Relaxed structures from a DFT study of SiH3(NiPr2) adsorbed on α-cristobalite SiO2(101) with 4.9 Si-CH3 per nm²

They can include metastable forms and reference structures, such as a clean host or a free molecule. Learned potentials proposed many of the starting structures, and made any amorphous part.

A slab (C14H49NO56Si33), relaxed in r2SCAN+rVV10 with the first 40 atoms held:
153
Lattice="12.8567 0 0 -2.0524 12.6918 0 0 0 30" pbc="T T F"
H 7.08 2.814 5
H 3.353 5.987 5
H -0.375 9.16 5
H 8.755 12.333 5
H 1.73 0.184 5.474
H 10.859 3.357 5.474
H 7.132 6.53 5.474
H 3.405 9.703 5.474
O 5.86 1.102 6.332
O 2.133 4.275 6.332
O 11.262 7.448 6.332
O 7.535 10.621 6.332
Si 6.589 2.542 6.355
Si 2.862 5.715 6.355
Si -0.866 8.888 6.355
Si 8.264 12.061 6.355
Si 2.254 0.294 6.843
O 9.267 0.518 6.773
Si 11.383 3.467 6.843
O 5.539 3.691 6.773
Si 7.656 6.64 6.843
O 1.812 6.864 6.773
Si 3.929 9.813 6.843
O 10.941 10.037 6.773
O 0 2.816 6.898
O 9.129 5.989 6.898
O 5.402 9.162 6.898
O 1.675 12.335 6.898
Si 5.232 0.017 7.345
O 2.383 1.84 7.29
Si 1.505 3.19 7.345
O 11.512 5.013 7.29
Si 10.634 6.363 7.345
O 7.785 8.186 7.29
Si 6.907 9.536 7.345
O 4.058 11.358 7.29
O 7.806 2.577 7.414
O 4.078 5.75 7.414
O 0.351 8.923 7.414
O 9.48 12.096 7.414
Si 9.103 1.719 7.842
Si 5.375 4.893 7.841
Si 1.649 8.066 7.84
Si 10.777 11.239 7.842
O 10.408 2.673 7.865
O 6.68 5.845 7.865
O 2.954 9.018 7.865
O -0.773 12.19 7.865
O 5.274 0.632 8.842
O 1.553 3.825 8.834
O 10.674 6.972 8.845
O 6.952 10.149 8.842
O 8.895 1.119 9.323
O 5.163 4.292 9.321
O 1.435 7.466 9.32
O 10.564 10.645 9.324
Si 4.744 0.351 10.339
O 0.264 2.09 10.289
Si 1.009 3.522 10.322
Si 10.142 6.703 10.344
Si 6.419 9.875 10.34
O 9.378 5.282 10.374
O 5.671 8.445 10.366
O 1.948 11.61 10.357
O 11.007 0.59 10.832
Si 9.542 1.268 10.795
O 3.702 1.506 10.772
O 7.27 3.753 10.831
Si 5.808 4.436 10.793
O -0.032 4.67 10.778
O 3.552 6.933 10.818
Si 2.086 7.608 10.79
O 9.12 7.876 10.771
O -0.179 10.111 10.819
Si -1.641 10.796 10.793
O 5.382 11.037 10.761
O 9.692 2.82 11.227
O 5.964 5.986 11.232
O 2.232 9.156 11.236
O -1.484 12.348 11.227
Si 12.505 0.994 11.317
Si 5.04 7.32 11.348
Si 1.312 10.492 11.345
O 5.956 0.39 11.411
O 2.213 3.54 11.406
Si 8.76 4.147 11.354
O 11.358 6.724 11.415
O 7.63 9.911 11.415
O 8.572 0.514 11.84
O 4.831 3.686 11.835
O 1.121 6.843 11.832
O 10.248 10.049 11.846
Si 5.22 12.233 11.85
Si 3.536 2.707 11.852
Si -0.183 5.877 11.856
Si 8.951 9.073 11.857
C 12.482 1.661 13.034
C 8.683 4.707 13.111
C 4.956 7.891 13.1
C 1.224 11.078 13.092
H 0.516 2.252 13.249
H 11.614 2.312 13.161
H 7.842 5.391 13.243
H 4.151 8.619 13.211
H 0.398 11.784 13.195
H 9.589 5.226 13.428
H 5.881 8.362 13.435
H 2.135 11.58 13.42
C 3.36 2.081 13.576
C -0.348 5.27 13.588
C 8.778 8.435 13.576
C 5.041 11.586 13.563
H 2.552 1.355 13.672
H 11.703 4.546 13.706
H 8.008 7.668 13.658
H 4.205 10.892 13.657
H 12.415 0.866 13.779
H 8.528 3.851 13.772
H 4.742 7.049 13.762
H 1.032 10.24 13.765
H 4.287 1.597 13.891
H 0.583 4.791 13.9
H 9.724 8 13.908
H 5.949 11.052 13.852
H 3.162 2.905 14.266
H -0.536 6.108 14.264
H 8.524 9.25 14.258
H 8.392 11.752 14.284
H 4.89 12.4 14.276
H 10.849 11.159 14.721
H 9.687 1.306 14.836
H -0.87 12.393 15.277
Si 10.156 0.012 15.391
C -1.462 11.533 15.592
H 0.583 2.226 15.667
H -0.777 10.749 15.922
H 6.977 12.113 16.173
N 11.587 0.324 16.288
H 11.095 2.318 16.422
H 9.051 10.268 16.425
C 0.337 2.178 16.727
C 10.43 11.925 16.71
C 11.781 1.631 16.931
H 0.414 3.183 17.146
H 1.085 1.558 17.227
C 9.656 10.712 17.221
H -1.833 12.304 17.548
H 10.341 9.939 17.574
H 8.989 10.989 18.038
C 11.401 1.614 18.413
H 10.371 1.279 18.543
H 11.5 2.609 18.852
H 12.05 0.939 18.977

A slab (C14H49NO56Si33), relaxed in r2SCAN+rVV10 with the first 40 atoms held:
153
Lattice="12.8567 0 0 -2.0524 12.6918 0 0 0 30" pbc="T T F"
H 7.08 2.814 5
H 3.353 5.987 5
H -0.375 9.16 5
H 8.755 12.333 5
H 1.73 0.184 5.474
H 10.859 3.357 5.474
H 7.132 6.53 5.474
H 3.405 9.703 5.474
O 5.86 1.102 6.332
O 2.133 4.275 6.332
O 11.262 7.448 6.332
O 7.535 10.621 6.332
Si 6.589 2.542 6.355
Si 2.862 5.715 6.355
Si -0.866 8.888 6.355
Si 8.264 12.061 6.355
Si 2.254 0.294 6.843
O 9.267 0.518 6.773
Si 11.383 3.467 6.843
O 5.539 3.691 6.773
Si 7.656 6.64 6.843
O 1.812 6.864 6.773
Si 3.929 9.813 6.843
O 10.941 10.037 6.773
O 0 2.816 6.898
O 9.129 5.989 6.898
O 5.402 9.162 6.898
O 1.675 12.335 6.898
Si 5.232 0.017 7.345
O 2.383 1.84 7.29
Si 1.505 3.19 7.345
O 11.512 5.013 7.29
Si 10.634 6.363 7.345
O 7.785 8.186 7.29
Si 6.907 9.536 7.345
O 4.058 11.358 7.29
O 7.806 2.577 7.414
O 4.078 5.75 7.414
O 0.351 8.923 7.414
O 9.48 12.096 7.414
Si 9.104 1.719 7.843
Si 5.375 4.893 7.841
Si 1.648 8.066 7.84
Si 10.777 11.239 7.842
O 10.408 2.673 7.865
O 6.68 5.846 7.865
O 2.953 9.018 7.865
O -0.773 12.19 7.865
O 5.274 0.633 8.84
O 1.551 3.821 8.835
O 10.673 6.974 8.844
O 6.955 10.148 8.842
O 8.899 1.119 9.325
O 5.164 4.293 9.321
O 1.436 7.465 9.32
O 10.559 10.648 9.325
Si 4.739 0.364 10.337
O 0.26 2.101 10.31
Si 1.007 3.532 10.326
Si 10.14 6.712 10.344
Si 6.418 9.884 10.34
O 9.376 5.291 10.381
O 5.662 8.459 10.371
O 1.936 11.628 10.368
O 5.384 11.055 10.748
O 11.007 0.595 10.845
Si 9.542 1.273 10.798
O 3.705 1.529 10.757
O 7.27 3.76 10.833
Si 5.809 4.446 10.792
O -0.03 4.687 10.771
O 3.55 6.939 10.823
Si 2.085 7.615 10.789
O 9.117 7.887 10.766
O -0.184 10.113 10.815
Si -1.645 10.801 10.793
O 9.692 2.827 11.225
O 5.967 5.997 11.224
O 2.233 9.167 11.225
O -1.485 12.352 11.23
Si 12.505 0.998 11.334
Si 1.305 10.497 11.343
O 5.952 0.403 11.408
O 2.213 3.557 11.408
Si 8.759 4.152 11.357
O 11.355 6.738 11.414
Si 5.039 7.327 11.35
O 7.626 9.918 11.419
O 8.566 0.524 11.843
Si 3.537 2.722 11.847
O 4.83 3.703 11.839
O 1.117 6.859 11.835
O 10.245 10.054 11.849
Si 5.215 12.243 11.843
Si -0.185 5.89 11.854
Si 8.948 9.079 11.859
C 12.48 1.652 13.056
C 8.683 4.703 13.117
C 4.959 7.887 13.106
C 1.205 11.059 13.098
H 11.599 2.284 13.192
H 4.153 8.614 13.225
H 0.352 11.729 13.216
H 0.502 2.26 13.279
H 7.835 5.377 13.257
H 9.584 5.229 13.435
H 5.884 8.355 13.443
H 2.095 11.591 13.435
C 5.02 11.574 13.545
H 2.567 1.329 13.63
C 3.361 2.073 13.561
C -0.355 5.273 13.582
H 8.013 7.652 13.644
C 8.779 8.424 13.573
H 4.164 10.903 13.622
H 11.704 4.539 13.689
H 12.427 0.852 13.798
H 8.539 3.841 13.774
H 4.746 7.039 13.762
H 1.049 10.2 13.757
H 5.909 11.003 13.823
H 4.294 1.6 13.876
H 0.578 4.801 13.899
H 9.727 7.985 13.892
H 8.546 11.755 13.933
H 3.137 2.879 14.263
H -0.557 6.102 14.263
H 8.524 9.223 14.272
H 4.895 12.376 14.275
H 9.521 0.948 15.038
H 1.358 0.154 15.239
H 10.496 11.012 15.173
Si 8.174 12.349 15.242
H -0.063 11.345 15.928
H 7.2 11.414 15.887
H 11.202 2.618 16.029
H 0.081 2.314 16.106
C 10.65 11.559 16.112
C -0.796 12.141 16.065
N 9.617 12.606 16.138
C 12.014 2.3 16.687
H -0.542 12.663 16.99
C 11.739 0.899 17.231
H 11.246 9.765 17.186
H 9.51 10.109 17.258
C 10.503 10.562 17.263
H 12.099 3.027 17.498
H 9.608 1.197 17.552
H 12.583 0.613 17.865
C 10.493 0.882 18.114
H 10.646 11.056 18.228
H 8.255 12.574 18.508
H 10.606 1.571 18.954

A slab (C14H49NO56Si33), relaxed in r2SCAN+rVV10 with the first 40 atoms held:
153
Lattice="12.8567 0 0 -2.0524 12.6918 0 0 0 30" pbc="T T F"
H 7.08 2.814 5
H 3.353 5.987 5
H -0.375 9.16 5
H 8.755 12.333 5
H 1.73 0.184 5.474
H 10.859 3.357 5.474
H 7.132 6.53 5.474
H 3.405 9.703 5.474
O 5.86 1.102 6.332
O 2.133 4.275 6.332
O 11.262 7.448 6.332
O 7.535 10.621 6.332
Si 6.589 2.542 6.355
Si 2.862 5.715 6.355
Si -0.866 8.888 6.355
Si 8.264 12.061 6.355
Si 2.254 0.294 6.843
O 9.267 0.518 6.773
Si 11.383 3.467 6.843
O 5.539 3.691 6.773
Si 7.656 6.64 6.843
O 1.812 6.864 6.773
Si 3.929 9.813 6.843
O 10.941 10.037 6.773
O 0 2.816 6.898
O 9.129 5.989 6.898
O 5.402 9.162 6.898
O 1.675 12.335 6.898
Si 5.232 0.017 7.345
O 2.383 1.84 7.29
Si 1.505 3.19 7.345
O 11.512 5.013 7.29
Si 10.634 6.363 7.345
O 7.785 8.186 7.29
Si 6.907 9.536 7.345
O 4.058 11.358 7.29
O 7.806 2.577 7.414
O 4.078 5.75 7.414
O 0.351 8.923 7.414
O 9.48 12.096 7.414
Si 9.103 1.72 7.842
Si 5.376 4.892 7.843
Si 1.648 8.066 7.841
Si 10.778 11.239 7.84
O 10.409 2.671 7.865
O 6.68 5.846 7.865
O 2.953 9.018 7.865
O -0.774 12.192 7.865
O 5.281 0.629 8.842
O 1.546 3.805 8.841
O 10.679 6.996 8.835
O 6.946 10.147 8.844
O 8.885 1.13 9.326
O 5.171 4.293 9.324
O 1.437 7.467 9.321
O 10.565 10.64 9.321
Si 4.742 0.365 10.339
Si 1.011 3.537 10.338
O 9.39 5.273 10.307
Si 10.136 6.705 10.326
Si 6.412 9.885 10.344
O 0.26 2.109 10.37
O 5.648 8.464 10.38
O 1.934 11.632 10.369
O 3.708 1.535 10.748
O 10.997 0.595 10.818
Si 9.536 1.283 10.794
O 7.279 3.769 10.843
Si 5.814 4.446 10.797
O -0.022 4.703 10.756
O 3.543 6.934 10.834
Si 2.082 7.62 10.792
O 9.098 7.858 10.773
O -0.178 10.113 10.824
Si -1.643 10.789 10.79
O 5.391 11.06 10.765
O 9.696 2.833 11.232
O 5.964 6 11.224
O 2.24 9.171 11.224
O -1.497 12.341 11.228
Si 12.485 0.979 11.346
Si 8.776 4.173 11.332
Si 1.312 10.501 11.35
O 5.949 0.398 11.419
O 2.225 3.576 11.408
O 11.342 6.73 11.407
Si 5.032 7.325 11.357
O 7.628 9.91 11.414
O 8.568 0.536 11.849
Si 3.54 2.724 11.843
O 4.839 3.697 11.842
Si -0.19 5.896 11.846
O 1.103 6.877 11.838
O 10.246 10.031 11.835
Si 8.944 9.062 11.855
Si 5.22 12.251 11.859
C 12.384 1.541 13.101
C 8.748 4.833 13.052
C 4.956 7.876 13.117
C 1.233 11.062 13.105
H 11.528 2.209 13.219
H 7.877 5.481 13.176
H 0.426 11.788 13.225
H 9.635 5.428 13.279
H 4.107 8.548 13.258
H 0.416 2.077 13.437
H 5.856 8.405 13.433
H 2.158 11.534 13.44
C 3.344 2.055 13.545
H 2.485 1.388 13.622
H 11.707 4.493 13.625
C -0.365 5.246 13.559
C 8.774 8.45 13.584
H 4.285 10.824 13.645
C 5.053 11.594 13.573
H 7.97 7.723 13.697
H 12.231 0.683 13.761
H 4.23 1.48 13.823
H 8.674 4.039 13.797
H 4.815 7.015 13.775
H 1.024 10.215 13.762
H 6.891 2.224 13.914
H 0.572 4.784 13.878
H 9.704 7.972 13.901
H 6.001 11.152 13.888
H 3.221 2.858 14.275
H -0.6 6.049 14.262
H 8.579 9.283 14.263
H 4.803 12.394 14.273
H 5.752 4.072 15.019
H 8.878 1.566 15.131
Si 6.496 2.802 15.223
H 10.463 3.471 15.238
H 5.547 1.839 15.862
H 11.157 1.985 15.901
C 10.39 2.747 16.049
C 9.006 2.102 16.081
N 7.927 3.102 16.124
H 9.1 5.546 16.122
H 7.354 5.789 16.052
C 8.179 5.491 16.704
H 10.618 3.262 16.985
H 9.681 0.318 17.123
H 7.931 0.579 17.195
C 8.901 1.078 17.212
C 7.955 4.074 17.229
H 5.812 4.283 17.542
H 8.24 6.21 17.525
H 8.806 3.813 17.864
C 6.706 3.999 18.105
H 9.018 1.56 18.186
H 6.559 2.989 18.49
H 6.787 4.685 18.951

A slab (C14H49NO56Si33), relaxed in r2SCAN+rVV10 with the first 40 atoms held:
153
Lattice="12.8567 0 0 -2.0524 12.6918 0 0 0 30" pbc="T T F"
H 7.08 2.814 5
H 3.353 5.987 5
H -0.375 9.16 5
H 8.755 12.333 5
H 1.73 0.184 5.474
H 10.859 3.357 5.474
H 7.132 6.53 5.474
H 3.405 9.703 5.474
O 5.86 1.102 6.332
O 2.133 4.275 6.332
O 11.262 7.448 6.332
O 7.535 10.621 6.332
Si 6.589 2.542 6.355
Si 2.862 5.715 6.355
Si -0.866 8.888 6.355
Si 8.264 12.061 6.355
Si 2.254 0.294 6.843
O 9.267 0.518 6.773
Si 11.383 3.467 6.843
O 5.539 3.691 6.773
Si 7.656 6.64 6.843
O 1.812 6.864 6.773
Si 3.929 9.813 6.843
O 10.941 10.037 6.773
O 0 2.816 6.898
O 9.129 5.989 6.898
O 5.402 9.162 6.898
O 1.675 12.335 6.898
Si 5.232 0.017 7.345
O 2.383 1.84 7.29
Si 1.505 3.19 7.345
O 11.512 5.013 7.29
Si 10.634 6.363 7.345
O 7.785 8.186 7.29
Si 6.907 9.536 7.345
O 4.058 11.358 7.29
O 7.806 2.577 7.414
O 4.078 5.75 7.414
O 0.351 8.923 7.414
O 9.48 12.096 7.414
Si 9.103 1.719 7.841
Si 5.376 4.893 7.841
Si 1.648 8.065 7.844
Si 10.777 11.238 7.84
O 10.408 2.672 7.866
O 6.682 5.844 7.865
O 2.953 9.018 7.865
O -0.774 12.191 7.865
O 5.267 0.627 8.845
O 1.554 3.8 8.843
O 10.674 6.975 8.843
O 6.956 10.174 8.834
O 8.89 1.118 9.32
O 5.162 4.298 9.322
O 1.441 7.468 9.327
O 10.564 10.632 9.317
Si 4.744 0.337 10.343
Si 1.025 3.517 10.339
Si 10.155 6.686 10.343
O 5.697 8.407 10.267
Si 6.421 9.85 10.322
O 0.278 2.088 10.363
O 9.427 5.246 10.367
O 1.942 11.6 10.36
O 11.013 0.577 10.806
Si 9.544 1.246 10.788
O 3.705 1.489 10.791
O 7.286 3.759 10.805
Si 5.819 4.434 10.789
O -0.014 4.676 10.763
O 3.563 6.936 10.822
Si 2.094 7.604 10.798
O 9.109 7.831 10.785
O -0.179 10.089 10.817
Si -1.642 10.771 10.787
O 5.366 10.979 10.795
O 5.965 5.98 11.245
O -1.484 12.321 11.226
Si 12.5 0.961 11.342
O 9.685 2.791 11.25
Si 8.771 4.133 11.349
Si 5.064 7.332 11.308
O 2.233 9.152 11.252
O 5.966 0.363 11.406
O 2.238 3.552 11.412
O 11.378 6.734 11.404
O 7.625 9.872 11.405
Si 1.306 10.484 11.35
O 8.586 0.465 11.824
O 4.859 3.66 11.828
Si -0.174 5.874 11.848
O 1.135 6.832 11.845
O 10.243 10.018 11.831
Si 3.552 2.703 11.861
Si 8.947 9.041 11.858
Si 5.223 12.202 11.858
C 5.026 8.051 12.999
H 4.324 8.888 12.996
C 12.413 1.524 13.098
C 8.668 4.719 13.095
C 1.212 11.07 13.098
H 11.565 2.198 13.227
H 7.865 5.454 13.185
H 0.374 11.762 13.208
H 5.996 8.437 13.314
H 0.456 2.051 13.417
H 9.589 5.185 13.445
H 2.116 11.589 13.419
C 3.371 2.1 13.593
H 11.712 4.435 13.592
C -0.384 5.215 13.556
C 8.79 8.43 13.589
C 5.048 11.627 13.6
H 2.585 1.352 13.693
H 8.003 7.685 13.708
H 4.194 10.966 13.747
H 12.264 0.668 13.76
H 8.431 3.886 13.762
H 4.688 7.336 13.75
H 1.042 10.226 13.771
H 4.309 1.651 13.929
H 0.555 4.781 13.908
H 9.732 7.973 13.899
H 5.946 11.086 13.907
H 3.142 2.931 14.264
H 5.097 4.919 14.254
H -0.676 6.003 14.252
H 8.581 9.259 14.27
H 4.932 12.486 14.264
H 2.677 8.096 14.555
H 2.872 5.641 14.777
H 1.125 7.336 14.897
C 2.111 7.552 15.31
Si 5.433 5.372 15.624
H 6.744 6.075 15.621
C 2.81 6.247 15.69
H 4.516 9.146 15.939
N 4.198 6.454 16.129
H 1.971 8.203 16.177
H 6.088 8.446 16.329
H 0.977 5.281 16.354
H 5.611 4.151 16.468
C 1.991 5.462 16.717
C 5.099 8.679 16.733
H 2.46 4.499 16.93
C 4.418 7.405 17.232
H 5.226 9.4 17.544
H 3.433 7.677 17.624
H 1.912 6.014 17.657
H 6.212 6.506 18.073
C 5.199 6.778 18.385
H 4.703 5.878 18.75
H 5.296 7.484 19.213
